Relaxed structures: Ba0.5Sr0.5Sn0.5Ge0.5O3/Ba0.5Sr0.5TiO3 on Ba0.5Sr0.5Sn0.5Ge0.5O3(001)

Each layer is strained to the substrate's lattice, and an alloy is one ordered cell. In a superlattice, the layers' middles were held while the interfaces relaxed.

Bulk Ba0.5Sr0.5Sn0.5Ge0.5O3, strained in its (001) plane, started from a⁻a⁻c⁻ tilts (Ba0.5Sr0.5Sn0.5Ge0.5O3), relaxed in r2SCAN:
{"group": "P2/m", "cell": {"a": 5.621, "b": 5.621, "c": 7.931, "beta": 90.0}, "sites": [["Ba", "2m", 0.5, 0, 0.75], ["Ge", "1c", 0, 0, 0.5], ["Ge", "1e", 0.5, 0.5, 0], ["O", "2m", 0.0002, 0, 0.2593], ["O", "2n", 0.4996, 0.5, 0.2407], ["O", "4o", 0.2357, 0.2461, 0.5001], ["O", "4o", 0.2539, 0.2642, 0.9999], ["Sn", "1a", 0, 0, 0], ["Sn", "1h", 0.5, 0.5, 0.5], ["Sr", "2n", 0, 0.5, 0.25]]}

A superlattice of the two layers (12 Ba, 5 Ge, 72 O, 6 Sn, 12 Sr and 13 Ti atoms), relaxed in r2SCAN:
120
Lattice="5.621 0 0 0 5.621 0 -0.0001 -0.0001 47.3706" pbc="T T T"
Sn 0.003 0 0.018
O 1.419 1.46 -0.002
O 4.21 1.461 -0.002
O 1.419 4.161 -0.002
O 4.21 4.161 -0.002
Ba 2.812 0 2.009
Sr 0.001 2.81 2.03
O 2.814 2.81 1.965
O 0.004 0 2.086
Ge 0.002 0 3.986
O 1.326 1.382 3.986
O 4.3 1.383 3.982
Sn 2.812 2.81 3.996
O 1.325 4.238 3.985
O 4.3 4.238 3.982
O 5.62 0 5.886
Ba 2.812 0 5.959
Sr 0 2.811 5.963
O 2.816 2.811 6.036
Sn 0 0 7.931
O 1.427 1.485 7.928
O 4.194 1.485 7.933
Ge 2.81 2.81 7.931
O 1.427 4.136 7.928
O 4.194 4.136 7.934
O 2.806 2.81 9.839
Ba 2.811 0 9.913
Sr 0.001 2.81 9.913
O 0.003 0 9.987
Ge 0 0 11.896
O 1.325 1.383 11.899
O 4.296 1.383 11.894
Sn 2.81 2.81 11.896
O 1.325 4.238 11.898
O 4.296 4.238 11.893
O 5.618 0 13.805
Ba 2.81 0 13.879
Sr 5.62 2.81 13.879
O 2.815 2.811 13.953
Sn 0 0 15.864
O 1.428 1.486 15.86
O 4.193 1.486 15.864
Ge 2.811 2.81 15.857
O 1.428 4.135 15.86
O 4.193 4.135 15.865
Ba 2.811 0 17.847
Sr 0 2.81 17.845
O 2.808 2.81 17.769
O 0.002 0 17.918
Ge 0 0 19.841
O 1.322 1.38 19.838
O 4.299 1.38 19.835
Sn 2.811 2.81 19.813
O 1.322 4.24 19.837
O 4.299 4.241 19.835
O -0.001 0 21.775
Ba 2.811 0 21.818
Sr 0 2.81 21.816
O 2.812 2.811 21.846
Ti 0 0 23.751
O 1.382 1.424 23.782
O 4.241 1.424 23.783
Ti 2.81 2.81 23.798
O 1.381 4.196 23.781
O 4.24 4.197 23.782
O 0.001 0 25.741
Ba 2.811 0 25.743
Sr 0 2.811 25.741
O 2.81 2.811 25.739
Ti 0 0 27.696
O 1.385 1.428 27.708
O 4.237 1.429 27.707
Ti 2.811 2.81 27.719
O 1.385 4.192 27.709
O 4.236 4.193 27.708
Ba 2.811 0 29.674
O 5.62 0 29.675
Sr 0 2.81 29.674
O 2.812 2.81 29.673
Ti 0 0 31.641
O 1.384 1.427 31.639
O 4.238 1.428 31.643
Ti 2.81 2.81 31.641
O 1.383 4.193 31.639
O 4.237 4.194 31.642
O 0.002 0 33.607
Ba 2.811 0 33.607
Sr 0 2.811 33.607
O 2.808 2.811 33.607
Ti 0 0 35.573
O 1.384 1.427 35.574
O 4.238 1.428 35.571
Ti 2.81 2.81 35.573
O 1.383 4.193 35.575
O 4.237 4.194 35.572
Ba 2.81 0 37.539
O 5.619 0 37.539
Sr 0 2.81 37.539
O 2.813 2.81 37.539
Ti 0.002 0 39.488
O 1.382 1.426 39.493
O 4.24 1.427 39.495
Ti 2.813 2.81 39.5
O 1.382 4.194 39.493
O 4.24 4.194 39.494
Ba 2.812 0 41.448
Sr 0.001 2.811 41.445
O 2.811 2.811 41.447
O 0.001 0 41.452
Ti 5.619 0 43.397
O 1.388 1.43 43.403
O 4.239 1.429 43.404
Ti 2.808 2.81 43.418
O 1.387 4.19 43.404
O 4.239 4.192 43.405
O 0.005 0 45.333
Sr 0 2.81 45.343
Ba 2.813 0 45.359
O 2.815 2.81 45.373
Ti 2.813 2.81 47.361
